Relaxed crystal structures

Y2ZrO5 (Cmc21), relaxed in r2SCAN:
{"group": "Cmc2_1", "cell": {"a": 4.087, "b": 11.053, "c": 11.082}, "sites": [["Y", "4a", 0, 0.1358, 0], ["Y", "4a", 0, 0.1858, 0.3141], ["Zr", "4a", 0, 0.1373, 0.6266], ["O", "4a", 0, 0.0365, 0.181], ["O", "4a", 0, 0.0539, 0.4598], ["O", "4a", 0, 0.2279, 0.8056], ["O", "4a", 0, 0.292, 0.4979], ["O", "4a", 0, 0.3084, 0.1367]]}

Sc2ZrO5 (Cmc21), relaxed in r2SCAN:
{"group": "Cmc2_1", "cell": {"a": 3.957, "b": 10.42, "c": 10.476}, "sites": [["Sc", "4a", 0, 0.1397, 0], ["Sc", "4a", 0, 0.1878, 0.3178], ["Zr", "4a", 0, 0.1351, 0.6287], ["O", "4a", 0, 0.0493, 0.1796], ["O", "4a", 0, 0.0462, 0.4507], ["O", "4a", 0, 0.2367, 0.8134], ["O", "4a", 0, 0.2987, 0.494], ["O", "4a", 0, 0.3073, 0.1401]]}

Y2TiO5 (Cmc21), relaxed in r2SCAN:
{"group": "Cmc2_1", "cell": {"a": 3.994, "b": 10.823, "c": 10.782}, "sites": [["Y", "4a", 0, 0.1335, 0], ["Y", "4a", 0, 0.1904, 0.3108], ["Ti", "4a", 0, 0.1347, 0.6233], ["O", "4a", 0, 0.024, 0.1853], ["O", "4a", 0, 0.0608, 0.4659], ["O", "4a", 0, 0.223, 0.7997], ["O", "4a", 0, 0.2935, 0.5009], ["O", "4a", 0, 0.3161, 0.1321]]}
